Relaxed structures from a DFT study of an adlayer of CH3C on Ru/Si-terminated CsCl-type RuSi(110)

They can include metastable forms and reference structures, such as a clean host or a free molecule. Learned potentials proposed many of the starting structures, and made any amorphous part.

A slab (C2H3Ru32Si32), relaxed in rev-vdW-DF2 with the first 32 atoms held:
69
Lattice="10.1525 0 0 -3.3842 9.5719 0 0 0 25" pbc="T T F"
Ru 0.846 1.196 6
Si 3.384 1.196 6
Ru 5.922 1.196 6
Si 8.46 1.196 6
Si 0 3.59 6
Ru 2.538 3.59 6
Si 5.076 3.59 6
Ru 7.614 3.59 6
Ru -0.846 5.982 6
Si 1.692 5.982 6
Ru 4.23 5.982 6
Si 6.768 5.982 6
Si -1.692 8.375 6
Ru 0.846 8.375 6
Si 3.384 8.375 6
Ru 5.922 8.375 6
Si 0 0 8.072
Ru 2.538 0 8.072
Si 5.076 0 8.072
Ru 7.614 0 8.072
Ru -0.846 2.393 8.072
Si 1.692 2.393 8.072
Ru 4.23 2.393 8.072
Si 6.768 2.393 8.072
Si -1.692 4.786 8.072
Ru 0.846 4.786 8.072
Si 3.384 4.786 8.072
Ru 5.922 4.786 8.072
Ru -2.538 7.179 8.072
Si 0 7.179 8.072
Ru 2.538 7.179 8.072
Si 5.076 7.179 8.072
Si 3.39 1.204 10.144
Ru 5.906 1.208 10.073
Ru 2.536 3.58 10.09
Ru 7.599 3.602 10.073
Ru -0.83 5.983 10.091
Ru 4.239 5.988 10.09
Si 6.764 5.974 10.143
Ru 0.851 8.361 10.091
Ru 0.846 1.175 10.15
Si 8.428 1.219 10.165
Si -0.002 3.6 10.168
Si 5.075 3.59 10.192
Si 1.711 5.969 10.188
Si -1.684 8.37 10.182
Si 3.374 8.374 10.168
Ru 5.943 8.383 10.15
Ru 7.527 0.02 12.107
Ru 4.207 2.357 12.12
Ru 9.259 2.468 12.107
Ru 0.867 4.752 12.131
Ru 5.949 4.82 12.119
Ru 2.577 7.171 12.131
Si 6.741 2.413 12.231
Si 3.401 4.774 12.241
Ru -2.438 7.128 12.166
Si 0.099 7.109 12.213
Ru -0.764 9.495 12.165
Si 9.914 0.168 12.308
Si 1.671 2.345 12.265
Si 5.114 7.215 12.264
Si -1.674 4.813 12.365
Si 1.672 9.545 12.365
C -2.374 8.857 13.333
C -2.257 8.773 14.824
H -1.39 8.164 15.128
H 1.245 0.206 15.267
H 6.99 8.319 15.263

A slab (C2H3Ru32Si32), relaxed in rev-vdW-DF2 with the first 32 atoms held:
69
Lattice="10.1525 0 0 -3.3842 9.5719 0 0 0 25" pbc="T T F"
Ru 0.846 1.196 6
Si 3.384 1.196 6
Ru 5.922 1.196 6
Si 8.46 1.196 6
Si 0 3.59 6
Ru 2.538 3.59 6
Si 5.076 3.59 6
Ru 7.614 3.59 6
Ru -0.846 5.982 6
Si 1.692 5.982 6
Ru 4.23 5.982 6
Si 6.768 5.982 6
Si -1.692 8.375 6
Ru 0.846 8.375 6
Si 3.384 8.375 6
Ru 5.922 8.375 6
Si 0 0 8.072
Ru 2.538 0 8.072
Si 5.076 0 8.072
Ru 7.614 0 8.072
Ru -0.846 2.393 8.072
Si 1.692 2.393 8.072
Ru 4.23 2.393 8.072
Si 6.768 2.393 8.072
Si -1.692 4.786 8.072
Ru 0.846 4.786 8.072
Si 3.384 4.786 8.072
Ru 5.922 4.786 8.072
Ru -2.538 7.179 8.072
Si 0 7.179 8.072
Ru 2.538 7.179 8.072
Si 5.076 7.179 8.072
Ru 0.846 1.198 10.094
Ru 5.921 1.197 10.094
Ru 2.54 3.592 10.083
Ru 7.614 3.589 10.096
Ru -0.845 5.982 10.094
Ru 4.231 5.983 10.096
Ru 0.845 8.376 10.096
Ru 5.922 8.375 10.085
Si 3.388 1.196 10.184
Si 8.457 1.198 10.185
Si -0.003 3.592 10.184
Si 5.075 3.596 10.181
Si 1.698 5.984 10.181
Si 6.762 5.981 10.181
Si -1.69 8.373 10.185
Si 3.384 8.369 10.18
Ru 2.537 0.002 12.121
Ru -0.843 2.392 12.123
Ru 4.228 2.409 12.123
Ru 0.863 4.789 12.122
Ru 5.926 4.783 12.128
Ru 2.534 7.181 12.127
Ru 7.6 7.171 12.122
Ru 4.228 9.556 12.121
Si 6.797 2.4 12.26
Si 1.74 2.458 12.283
Si 3.403 4.813 12.289
Si 8.464 4.753 12.262
Si -0.003 7.207 12.259
Si 5.057 7.152 12.29
Si 6.714 9.493 12.291
Si 1.662 9.565 12.26
C 0.833 1.197 13.368
C 0.826 1.209 14.884
H 1.505 0.441 15.286
H -0.182 1.002 15.277
H 1.148 2.184 15.282

A slab (C4H6Ru32Si32), relaxed in rev-vdW-DF2 with the first 32 atoms held:
74
Lattice="10.1525 0 0 -3.3842 9.5719 0 0 0 25" pbc="T T F"
Ru 0.846 1.196 6
Si 3.384 1.196 6
Ru 5.922 1.196 6
Si 8.46 1.196 6
Si 0 3.59 6
Ru 2.538 3.59 6
Si 5.076 3.59 6
Ru 7.614 3.59 6
Ru -0.846 5.982 6
Si 1.692 5.982 6
Ru 4.23 5.982 6
Si 6.768 5.982 6
Si -1.692 8.375 6
Ru 0.846 8.375 6
Si 3.384 8.375 6
Ru 5.922 8.375 6
Si 0 0 8.072
Ru 2.538 0 8.072
Si 5.076 0 8.072
Ru 7.614 0 8.072
Ru -0.846 2.393 8.072
Si 1.692 2.393 8.072
Ru 4.23 2.393 8.072
Si 6.768 2.393 8.072
Si -1.692 4.786 8.072
Ru 0.846 4.786 8.072
Si 3.384 4.786 8.072
Ru 5.922 4.786 8.072
Ru -2.538 7.179 8.072
Si 0 7.179 8.072
Ru 2.538 7.179 8.072
Si 5.076 7.179 8.072
Ru 0.865 1.214 10.143
Ru 5.934 1.174 10.086
Si -0.036 3.6 10.134
Si 5.112 3.579 10.134
Ru 7.614 3.59 10.053
Ru -0.858 6.005 10.086
Ru 4.212 5.965 10.143
Si -1.71 8.384 10.146
Ru 0.846 8.375 10.087
Si 3.403 8.367 10.146
Ru 5.922 8.375 10.084
Si 3.395 1.188 10.176
Si 8.449 1.191 10.172
Ru 2.538 3.59 10.2
Si 1.681 5.991 10.176
Si 6.78 5.988 10.172
Ru 9.232 2.433 12.101
Ru 5.997 4.746 12.101
Ru -2.55 7.225 12.118
Ru 4.242 9.526 12.118
Ru 4.342 2.282 12.164
Ru 0.734 4.897 12.164
Ru 2.457 7.193 12.161
Ru -0.764 9.558 12.161
Si 0.02 0.053 12.251
Si 6.768 2.347 12.332
Si 1.464 2.574 12.286
Si 3.611 4.605 12.286
Si -1.692 4.832 12.332
Si 5.056 7.126 12.251
Si -0.084 7.246 12.266
Si 1.776 9.505 12.266
C 2.705 1.729 13.334
C 2.371 5.45 13.334
C 2.81 1.586 14.823
C 2.265 5.595 14.823
H 3.572 0.84 15.105
H 1.521 6.359 15.103
H 1.845 1.271 15.258
H 3.097 2.543 15.293
H 1.954 4.645 15.292
H 3.236 5.887 15.261

A slab (C4H6Ru32Si32), relaxed in rev-vdW-DF2 with the first 32 atoms held:
74
Lattice="10.1525 0 0 -3.3842 9.5719 0 0 0 25" pbc="T T F"
Ru 0.846 1.196 6
Si 3.384 1.196 6
Ru 5.922 1.196 6
Si 8.46 1.196 6
Si 0 3.59 6
Ru 2.538 3.59 6
Si 5.076 3.59 6
Ru 7.614 3.59 6
Ru -0.846 5.982 6
Si 1.692 5.982 6
Ru 4.23 5.982 6
Si 6.768 5.982 6
Si -1.692 8.375 6
Ru 0.846 8.375 6
Si 3.384 8.375 6
Ru 5.922 8.375 6
Si 0 0 8.072
Ru 2.538 0 8.072
Si 5.076 0 8.072
Ru 7.614 0 8.072
Ru -0.846 2.393 8.072
Si 1.692 2.393 8.072
Ru 4.23 2.393 8.072
Si 6.768 2.393 8.072
Si -1.692 4.786 8.072
Ru 0.846 4.786 8.072
Si 3.384 4.786 8.072
Ru 5.922 4.786 8.072
Ru -2.538 7.179 8.072
Si 0 7.179 8.072
Ru 2.538 7.179 8.072
Si 5.076 7.179 8.072
Ru 5.912 1.195 10.067
Ru 2.535 3.561 10.139
Si 5.08 3.597 10.14
Ru 7.595 3.603 10.066
Ru -0.848 5.993 10.067
Ru 4.236 5.978 10.082
Si 6.763 5.976 10.141
Ru 0.844 8.377 10.109
Ru 5.949 8.388 10.139
Ru 0.87 1.18 10.199
Si 3.389 1.188 10.177
Si 8.422 1.213 10.153
Si -0.028 3.621 10.153
Si 1.704 5.981 10.165
Si -1.682 8.373 10.178
Si 3.389 8.364 10.165
Ru 7.563 0.006 12.107
Ru 4.306 2.312 12.143
Ru 9.209 2.461 12.101
Ru 0.824 4.832 12.107
Ru 5.923 4.786 12.103
Ru -2.436 7.135 12.144
Ru 2.587 7.144 12.12
Si 3.378 4.736 12.249
Si 5.12 7.201 12.248
Si 9.95 0.153 12.292
Si 6.738 2.382 12.303
Si 1.48 2.532 12.293
Si -1.692 4.818 12.303
Si 0.11 7.16 12.293
Ru -0.696 9.467 12.257
Si 1.747 9.474 12.293
C 2.702 1.671 13.363
C -2.367 8.861 13.363
C 2.92 1.855 14.836
C -2.465 8.601 14.838
H 3.138 2.912 15.072
H 6.795 7.993 15.069
H 3.76 1.242 15.204
H -1.579 8.068 15.219
H 2.023 1.579 15.416
H -2.568 9.54 15.408

A slab (C4H6Ru32Si32), relaxed in rev-vdW-DF2 with the first 32 atoms held:
74
Lattice="10.1525 0 0 -3.3842 9.5719 0 0 0 25" pbc="T T F"
Ru 0.846 1.196 6
Si 3.384 1.196 6
Ru 5.922 1.196 6
Si 8.46 1.196 6
Si 0 3.59 6
Ru 2.538 3.59 6
Si 5.076 3.59 6
Ru 7.614 3.59 6
Ru -0.846 5.982 6
Si 1.692 5.982 6
Ru 4.23 5.982 6
Si 6.768 5.982 6
Si -1.692 8.375 6
Ru 0.846 8.375 6
Si 3.384 8.375 6
Ru 5.922 8.375 6
Si 0 0 8.072
Ru 2.538 0 8.072
Si 5.076 0 8.072
Ru 7.614 0 8.072
Ru -0.846 2.393 8.072
Si 1.692 2.393 8.072
Ru 4.23 2.393 8.072
Si 6.768 2.393 8.072
Si -1.692 4.786 8.072
Ru 0.846 4.786 8.072
Si 3.384 4.786 8.072
Ru 5.922 4.786 8.072
Ru -2.538 7.179 8.072
Si 0 7.179 8.072
Ru 2.538 7.179 8.072
Si 5.076 7.179 8.072
Ru 7.619 3.596 10.03
Ru -0.851 5.975 10.029
Ru 5.91 1.18 10.083
Si 8.444 1.204 10.137
Si 5.089 3.576 10.137
Si 1.679 5.997 10.137
Si -1.675 8.368 10.137
Ru 0.859 8.394 10.083
Ru 0.847 1.209 10.151
Si 3.371 1.206 10.185
Si -0.039 3.617 10.172
Ru 2.527 3.584 10.151
Ru 4.241 5.988 10.151
Si 6.807 5.955 10.172
Si 3.397 8.366 10.185
Ru 5.921 8.363 10.151
Ru 9.149 2.384 12.104
Ru 5.966 4.635 12.104
Ru 0.802 4.94 12.103
Ru -2.378 7.189 12.103
Si 0 0.001 12.237
Si 5.076 -0.001 12.161
Ru 7.551 0.038 12.174
Ru 4.288 2.345 12.174
Si -1.692 4.787 12.185
Si 3.385 4.787 12.237
Ru 2.481 7.227 12.175
Ru -0.783 9.534 12.175
Si 1.392 2.609 12.267
Si 5.38 6.967 12.267
Si 6.689 2.281 12.632
Si 0.082 7.295 12.643
C 2.64 1.723 13.299
C 4.129 7.85 13.299
C 2.71 1.671 14.797
C 4.059 7.898 14.797
H 3.547 1.043 15.145
H 3.199 8.493 15.146
H 1.776 1.257 15.218
H 2.845 2.684 15.217
H 3.961 6.88 15.217
H 4.977 8.345 15.217

A slab (C4H6Ru32Si32), relaxed in rev-vdW-DF2 with the first 32 atoms held:
74
Lattice="10.1525 0 0 -3.3842 9.5719 0 0 0 25" pbc="T T F"
Ru 0.846 1.196 6
Si 3.384 1.196 6
Ru 5.922 1.196 6
Si 8.46 1.196 6
Si 0 3.59 6
Ru 2.538 3.59 6
Si 5.076 3.59 6
Ru 7.614 3.59 6
Ru -0.846 5.982 6
Si 1.692 5.982 6
Ru 4.23 5.982 6
Si 6.768 5.982 6
Si -1.692 8.375 6
Ru 0.846 8.375 6
Si 3.384 8.375 6
Ru 5.922 8.375 6
Si 0 0 8.072
Ru 2.538 0 8.072
Si 5.076 0 8.072
Ru 7.614 0 8.072
Ru -0.846 2.393 8.072
Si 1.692 2.393 8.072
Ru 4.23 2.393 8.072
Si 6.768 2.393 8.072
Si -1.692 4.786 8.072
Ru 0.846 4.786 8.072
Si 3.384 4.786 8.072
Ru 5.922 4.786 8.072
Ru -2.538 7.179 8.072
Si 0 7.179 8.072
Ru 2.538 7.179 8.072
Si 5.076 7.179 8.072
Ru 0.851 1.169 10.093
Ru 5.919 1.217 10.133
Si 0.022 3.593 10.148
Ru 2.527 3.606 10.069
Si 5.038 3.604 10.129
Ru 7.614 3.562 10.147
Ru -0.842 5.955 10.093
Ru 4.227 6.003 10.134
Ru 5.922 8.348 10.147
Si -1.67 8.379 10.148
Ru 0.834 8.392 10.068
Si 3.345 8.39 10.128
Si 3.379 1.197 10.171
Si 8.477 1.198 10.173
Si 1.686 5.982 10.171
Si 6.785 5.984 10.173
Ru 7.672 0.06 12.15
Ru 4.163 2.457 12.095
Ru 0.877 4.759 12.123
Ru 2.471 7.242 12.095
Ru -0.815 9.545 12.123
Ru -0.745 2.303 12.166
Si -1.61 4.672 12.219
Ru 5.98 4.846 12.151
Ru -2.437 7.089 12.165
Si -3.302 9.458 12.218
Si 5.101 0.077 12.267
Si 1.682 2.353 12.289
Si 3.409 4.863 12.268
Si -0.01 7.139 12.289
Si 6.53 2.552 12.365
Si 4.837 7.337 12.363
C 7.816 1.747 13.391
C 6.123 6.534 13.39
C 7.927 1.625 14.877
C 6.233 6.422 14.878
H 8.784 0.993 15.164
H 7.082 5.781 15.169
H 7.014 1.179 15.31
H 8.071 2.617 15.344
H 5.314 5.991 15.314
H 6.39 7.416 15.336

A slab (C6H9Ru32Si32), relaxed in rev-vdW-DF2 with the first 32 atoms held:
79
Lattice="10.1525 0 0 -3.3842 9.5719 0 0 0 25" pbc="T T F"
Ru 0.846 1.196 6
Si 3.384 1.196 6
Ru 5.922 1.196 6
Si 8.46 1.196 6
Si 0 3.59 6
Ru 2.538 3.59 6
Si 5.076 3.59 6
Ru 7.614 3.59 6
Ru -0.846 5.982 6
Si 1.692 5.982 6
Ru 4.23 5.982 6
Si 6.768 5.982 6
Si -1.692 8.375 6
Ru 0.846 8.375 6
Si 3.384 8.375 6
Ru 5.922 8.375 6
Si 0 0 8.072
Ru 2.538 0 8.072
Si 5.076 0 8.072
Ru 7.614 0 8.072
Ru -0.846 2.393 8.072
Si 1.692 2.393 8.072
Ru 4.23 2.393 8.072
Si 6.768 2.393 8.072
Si -1.692 4.786 8.072
Ru 0.846 4.786 8.072
Si 3.384 4.786 8.072
Ru 5.922 4.786 8.072
Ru -2.538 7.179 8.072
Si 0 7.179 8.072
Ru 2.538 7.179 8.072
Si 5.076 7.179 8.072
Ru 7.604 3.584 10.025
Ru 5.92 1.187 10.052
Si -0.037 3.622 10.133
Si 5.111 3.568 10.134
Ru -0.846 6.005 10.068
Ru 4.232 5.965 10.143
Si 6.784 5.979 10.128
Ru 0.84 8.377 10.104
Si 3.389 8.368 10.13
Ru 5.937 8.388 10.137
Ru 0.853 1.202 10.194
Si 3.39 1.179 10.176
Si 8.418 1.216 10.158
Ru 2.545 3.583 10.19
Si 1.7 5.978 10.173
Si -1.701 8.39 10.176
Ru 4.329 2.247 12.143
Ru 9.205 2.525 12.103
Ru 6.064 4.777 12.091
Ru 4.131 9.545 12.098
Si 6.748 2.359 12.229
Ru 0.765 4.881 12.165
Ru -2.473 7.144 12.153
Si 0.003 7.189 12.19
Ru 2.493 7.179 12.164
Si 5.091 7.169 12.235
Ru -0.735 9.487 12.245
Si 9.898 0.199 12.277
Si 1.486 2.559 12.265
Si 3.677 4.59 12.277
Si 1.702 9.435 12.422
Si -1.626 4.9 12.564
C 2.423 5.425 13.32
C -2.426 8.89 13.342
C 2.68 1.704 13.359
C 2.871 1.8 14.848
C 2.342 5.59 14.81
C -2.52 8.66 14.823
H 3.421 2.719 15.114
H 1.602 6.359 15.091
H 6.73 8.074 15.071
H 3.449 0.947 15.24
H 3.319 5.886 15.233
H -1.644 8.114 15.209
H 2.036 4.647 15.297
H 0.787 0.041 15.374
H 1.907 1.837 15.383

A slab (C6H9Ru32Si32), relaxed in rev-vdW-DF2 with the first 32 atoms held:
79
Lattice="10.1525 0 0 -3.3842 9.5719 0 0 0 25" pbc="T T F"
Ru 0.846 1.196 6
Si 3.384 1.196 6
Ru 5.922 1.196 6
Si 8.46 1.196 6
Si 0 3.59 6
Ru 2.538 3.59 6
Si 5.076 3.59 6
Ru 7.614 3.59 6
Ru -0.846 5.982 6
Si 1.692 5.982 6
Ru 4.23 5.982 6
Si 6.768 5.982 6
Si -1.692 8.375 6
Ru 0.846 8.375 6
Si 3.384 8.375 6
Ru 5.922 8.375 6
Si 0 0 8.072
Ru 2.538 0 8.072
Si 5.076 0 8.072
Ru 7.614 0 8.072
Ru -0.846 2.393 8.072
Si 1.692 2.393 8.072
Ru 4.23 2.393 8.072
Si 6.768 2.393 8.072
Si -1.692 4.786 8.072
Ru 0.846 4.786 8.072
Si 3.384 4.786 8.072
Ru 5.922 4.786 8.072
Ru -2.538 7.179 8.072
Si 0 7.179 8.072
Ru 2.538 7.179 8.072
Si 5.076 7.179 8.072
Ru 7.613 3.59 10.049
Ru 0.863 1.209 10.141
Ru 5.932 1.178 10.087
Si -0.028 3.606 10.134
Si 5.103 3.575 10.135
Ru -0.855 6.003 10.086
Ru 4.21 5.966 10.139
Ru 0.848 8.374 10.094
Si 3.399 8.371 10.148
Ru 5.921 8.373 10.071
Si 3.395 1.194 10.181
Si 8.445 1.195 10.171
Ru 2.537 3.588 10.209
Si 1.684 5.986 10.181
Si 6.785 5.984 10.168
Si -1.706 8.381 10.152
Ru 9.245 2.444 12.088
Ru 5.984 4.745 12.088
Ru 7.587 7.221 12.107
Ru 4.256 9.526 12.106
Ru 2.622 0.002 12.164
Ru 4.352 2.28 12.172
Ru 0.725 4.904 12.171
Si -0.117 7.238 12.222
Ru 2.461 7.179 12.166
Si 1.812 9.517 12.226
Si 0.079 0.135 12.315
Si 6.771 2.326 12.306
Si 1.468 2.604 12.308
Si 3.61 4.582 12.306
Si -1.694 4.861 12.313
Si 5.015 7.069 12.306
C 2.706 1.751 13.339
C 2.368 5.431 13.338
C 5.935 8.39 13.323
C 2.784 1.581 14.829
C 2.283 5.603 14.827
C 5.936 8.389 14.844
H 3.489 0.78 15.11
H 1.585 6.412 15.103
H 6.966 8.344 15.236
H 5.464 9.303 15.24
H 1.795 1.332 15.255
H 3.137 2.509 15.313
H 1.916 4.68 15.309
H 3.271 5.842 15.261
H 5.388 7.524 15.25

A slab (C6H9Ru32Si32), relaxed in rev-vdW-DF2 with the first 32 atoms held:
79
Lattice="10.1525 0 0 -3.3842 9.5719 0 0 0 25" pbc="T T F"
Ru 0.846 1.196 6
Si 3.384 1.196 6
Ru 5.922 1.196 6
Si 8.46 1.196 6
Si 0 3.59 6
Ru 2.538 3.59 6
Si 5.076 3.59 6
Ru 7.614 3.59 6
Ru -0.846 5.982 6
Si 1.692 5.982 6
Ru 4.23 5.982 6
Si 6.768 5.982 6
Si -1.692 8.375 6
Ru 0.846 8.375 6
Si 3.384 8.375 6
Ru 5.922 8.375 6
Si 0 0 8.072
Ru 2.538 0 8.072
Si 5.076 0 8.072
Ru 7.614 0 8.072
Ru -0.846 2.393 8.072
Si 1.692 2.393 8.072
Ru 4.23 2.393 8.072
Si 6.768 2.393 8.072
Si -1.692 4.786 8.072
Ru 0.846 4.786 8.072
Si 3.384 4.786 8.072
Ru 5.922 4.786 8.072
Ru -2.538 7.179 8.072
Si 0 7.179 8.072
Ru 2.538 7.179 8.072
Si 5.076 7.179 8.072
Ru 7.613 3.585 10.05
Ru 0.861 1.222 10.148
Ru 5.93 1.178 10.077
Si -0.031 3.603 10.144
Si 5.107 3.578 10.141
Ru -0.858 5.996 10.08
Ru 4.218 5.959 10.148
Si -1.704 8.388 10.138
Ru 0.845 8.374 10.086
Si 3.396 8.365 10.14
Ru 5.921 8.377 10.089
Si 3.397 1.187 10.176
Si 8.457 1.188 10.168
Ru 2.541 3.589 10.204
Si 1.681 5.993 10.176
Si 6.775 5.992 10.169
Ru 9.227 2.43 12.101
Ru 6.008 4.751 12.099
Ru -2.529 7.238 12.107
Ru 4.219 9.526 12.107
Si 0.007 0.074 12.25
Ru 4.34 2.276 12.17
Ru 0.746 4.906 12.169
Si 5.068 7.115 12.245
Ru 2.464 7.189 12.159
Ru -0.769 9.565 12.159
Si 6.742 2.26 12.331
Si 1.453 2.573 12.273
Si 3.631 4.608 12.272
Si -0.054 7.277 12.277
Si 1.746 9.475 12.273
Si -1.65 4.953 12.36
C 2.685 1.733 13.325
C 7.63 3.597 13.345
C 2.4 5.449 13.325
C 2.808 1.622 14.817
C 2.282 5.558 14.817
C 7.626 3.578 14.867
H 3.563 0.873 15.106
H 1.53 6.31 15.11
H 1.844 1.323 15.268
H 3.106 2.585 15.268
H 7.219 2.632 15.26
H 8.648 3.692 15.264
H 7.016 4.403 15.268
H 1.982 4.595 15.268
H 3.248 5.854 15.266

A slab (C6H9Ru32Si32), relaxed in rev-vdW-DF2 with the first 32 atoms held:
79
Lattice="10.1525 0 0 -3.3842 9.5719 0 0 0 25" pbc="T T F"
Ru 0.846 1.196 6
Si 3.384 1.196 6
Ru 5.922 1.196 6
Si 8.46 1.196 6
Si 0 3.59 6
Ru 2.538 3.59 6
Si 5.076 3.59 6
Ru 7.614 3.59 6
Ru -0.846 5.982 6
Si 1.692 5.982 6
Ru 4.23 5.982 6
Si 6.768 5.982 6
Si -1.692 8.375 6
Ru 0.846 8.375 6
Si 3.384 8.375 6
Ru 5.922 8.375 6
Si 0 0 8.072
Ru 2.538 0 8.072
Si 5.076 0 8.072
Ru 7.614 0 8.072
Ru -0.846 2.393 8.072
Si 1.692 2.393 8.072
Ru 4.23 2.393 8.072
Si 6.768 2.393 8.072
Si -1.692 4.786 8.072
Ru 0.846 4.786 8.072
Si 3.384 4.786 8.072
Ru 5.922 4.786 8.072
Ru -2.538 7.179 8.072
Si 0 7.179 8.072
Ru 2.538 7.179 8.072
Si 5.076 7.179 8.072
Ru 5.929 8.352 10.044
Ru 0.841 1.18 10.056
Ru 2.539 3.582 10.106
Ru 7.6 3.576 10.139
Ru -0.852 5.992 10.088
Ru 4.23 5.97 10.065
Si 6.77 5.992 10.133
Si 3.413 8.344 10.149
Si -1.697 8.372 10.143
Ru 0.845 8.419 10.146
Si 3.373 1.215 10.193
Ru 5.907 1.216 10.198
Si 8.497 1.183 10.156
Si 0.007 3.602 10.169
Si 5.072 3.599 10.172
Si 1.684 5.988 10.163
Ru 2.48 0.095 12.145
Ru -0.77 2.398 12.101
Ru 0.813 4.834 12.122
Ru 5.843 4.835 12.136
Ru 2.561 7.144 12.102
Ru 7.59 7.189 12.09
Ru 4.341 9.491 12.094
Si 8.427 4.765 12.229
Si 7.003 2.237 12.272
Ru 4.116 2.522 12.266
Si 3.302 4.833 12.276
Si 5.049 7.118 12.318
Si 0.002 7.264 12.251
Si 1.887 9.441 12.286
Si -3.351 9.558 12.287
Si 1.721 2.612 12.505
C 4.079 0.741 13.383
C 0.813 1.275 13.447
C 5.8 3.112 13.357
C 5.926 3.373 14.831
C 3.994 0.593 14.877
C 0.619 1.236 14.954
H 6.868 3.904 15.055
H 0.163 9.193 15.149
H 9.701 1.17 15.205
H 5.092 3.988 15.205
H 4.995 0.617 15.338
H 3.389 1.387 15.342
H 1.115 0.355 15.392
H 1.019 2.135 15.45
H 5.939 2.436 15.412

A slab (C12H18Ru32Si32), relaxed in rev-vdW-DF2 with the first 32 atoms held:
94
Lattice="10.1525 0 0 -3.3842 9.5719 0 0 0 25" pbc="T T F"
Ru 0.846 1.196 6
Si 3.384 1.196 6
Ru 5.922 1.196 6
Si 8.46 1.196 6
Si 0 3.59 6
Ru 2.538 3.59 6
Si 5.076 3.59 6
Ru 7.614 3.59 6
Ru -0.846 5.982 6
Si 1.692 5.982 6
Ru 4.23 5.982 6
Si 6.768 5.982 6
Si -1.692 8.375 6
Ru 0.846 8.375 6
Si 3.384 8.375 6
Ru 5.922 8.375 6
Si 0 0 8.072
Ru 2.538 0 8.072
Si 5.076 0 8.072
Ru 7.614 0 8.072
Ru -0.846 2.393 8.072
Si 1.692 2.393 8.072
Ru 4.23 2.393 8.072
Si 6.768 2.393 8.072
Si -1.692 4.786 8.072
Ru 0.846 4.786 8.072
Si 3.384 4.786 8.072
Ru 5.922 4.786 8.072
Ru -2.538 7.179 8.072
Si 0 7.179 8.072
Ru 2.538 7.179 8.072
Si 5.076 7.179 8.072
Ru 0.851 1.203 10.038
Ru 4.237 5.992 10.024
Ru 5.936 8.394 10.011
Si 3.401 1.197 10.144
Si 8.48 1.188 10.107
Si -0.004 3.606 10.144
Ru 2.524 3.569 10.082
Si -1.706 8.391 10.107
Ru 5.916 1.186 10.176
Si 5.038 3.597 10.191
Ru 7.573 3.601 10.194
Si 1.712 5.949 10.191
Ru -0.854 5.973 10.176
Si 6.724 6.001 10.152
Ru 0.87 8.34 10.194
Si 3.417 8.34 10.152
Ru 2.478 0.105 12.113
Ru -0.727 2.373 12.112
Ru 7.523 7.284 12.077
Ru 4.359 9.522 12.077
Si 6.984 2.233 12.241
Si 1.724 2.439 12.223
Ru 4.126 2.426 12.235
Ru 0.913 4.699 12.235
Ru 5.742 4.806 12.174
Ru 2.617 7.016 12.174
Si -0.223 7.328 12.24
Si 0.095 0.135 12.259
Si 8.14 4.962 12.273
Si 1.965 9.328 12.273
Si 5.004 7.077 12.569
Si 3.212 4.543 12.731
C 4.137 0.644 13.325
C -0.771 4.116 13.326
C 5.799 3.051 13.371
C 0.943 6.484 13.37
C 5.978 8.454 13.36
C 4.129 5.84 13.668
C 3.898 0.527 14.809
C -0.8 3.851 14.809
C 5.882 3.085 14.874
C 0.948 6.575 14.873
C 6.128 8.663 14.865
H 8.729 2.97 15.041
H -0.119 9.224 15.039
H 6.752 9.543 15.096
H 3.378 1.415 15.203
H 0.209 3.645 15.2
H 6.546 3.894 15.219
C 4.193 5.927 15.186
H 1.493 7.469 15.217
H 6.289 2.139 15.274
H 4.899 3.245 15.342
H 1.424 5.7 15.342
H -0.079 6.646 15.274
H 6.601 7.789 15.342
H 5.148 8.819 15.345
H 4.838 0.402 15.375
H -1.219 4.701 15.377
H 5.232 5.86 15.54
H 3.788 6.887 15.541
H 3.623 5.126 15.683

A slab (C12H18Ru32Si32), relaxed in rev-vdW-DF2 with the first 32 atoms held:
94
Lattice="10.1525 0 0 -3.3842 9.5719 0 0 0 25" pbc="T T F"
Ru 0.846 1.196 6
Si 3.384 1.196 6
Ru 5.922 1.196 6
Si 8.46 1.196 6
Si 0 3.59 6
Ru 2.538 3.59 6
Si 5.076 3.59 6
Ru 7.614 3.59 6
Ru -0.846 5.982 6
Si 1.692 5.982 6
Ru 4.23 5.982 6
Si 6.768 5.982 6
Si -1.692 8.375 6
Ru 0.846 8.375 6
Si 3.384 8.375 6
Ru 5.922 8.375 6
Si 0 0 8.072
Ru 2.538 0 8.072
Si 5.076 0 8.072
Ru 7.614 0 8.072
Ru -0.846 2.393 8.072
Si 1.692 2.393 8.072
Ru 4.23 2.393 8.072
Si 6.768 2.393 8.072
Si -1.692 4.786 8.072
Ru 0.846 4.786 8.072
Si 3.384 4.786 8.072
Ru 5.922 4.786 8.072
Ru -2.538 7.179 8.072
Si 0 7.179 8.072
Ru 2.538 7.179 8.072
Si 5.076 7.179 8.072
Ru 0.833 1.178 10.032
Ru 4.243 6.001 10.032
Ru 5.922 8.375 9.984
Si 8.495 1.179 10.118
Ru 2.538 3.589 10.055
Si 6.734 6 10.118
Si 3.413 8.349 10.118
Si -1.721 8.402 10.118
Si 3.37 1.222 10.175
Ru 5.933 1.189 10.193
Si 0.029 3.585 10.175
Si 5.048 3.595 10.175
Ru 7.614 3.59 10.186
Ru -0.857 5.99 10.193
Si 1.706 5.957 10.175
Ru 0.846 8.375 10.185
Ru 2.474 0.117 12.132
Ru -0.715 2.372 12.132
Ru 5.791 4.808 12.132
Ru 2.603 7.062 12.132
Ru 7.456 7.291 12.076
Ru 4.389 9.46 12.076
Ru 4.14 2.456 12.241
Ru 0.936 4.723 12.241
Si 0.077 0.109 12.296
Si 7.037 2.246 12.265
Si 8.191 4.933 12.265
Si 4.999 7.07 12.296
Si -0.228 7.384 12.264
Si 1.92 9.367 12.264
Si 1.815 2.566 12.698
Si 3.262 4.612 12.699
C 4.12 0.673 13.365
C 5.815 3.07 13.365
C -0.738 4.109 13.365
C 0.956 6.506 13.365
C 0.886 1.252 13.584
C 4.191 5.927 13.584
C 4.041 0.566 14.866
C 5.886 3.18 14.866
C -0.81 3.999 14.866
C 1.037 6.613 14.866
C 0.699 0.986 15.067
C 4.379 6.194 15.067
H 8.688 3.168 15.173
H 6.54 4.011 15.173
H 1.614 7.499 15.172
H 0.077 9.253 15.172
H 5.04 0.472 15.325
H 9.785 1.037 15.338
H 3.553 1.446 15.315
H 6.292 2.263 15.326
H 4.896 3.362 15.312
H 0.181 3.815 15.311
H -1.214 4.917 15.327
H 1.527 5.734 15.314
H 5.447 6.154 15.335
H 0.037 6.704 15.326
H 4.018 7.201 15.329
H -2.334 9.546 15.328
H 1.24 1.702 15.704
H 3.847 5.471 15.705
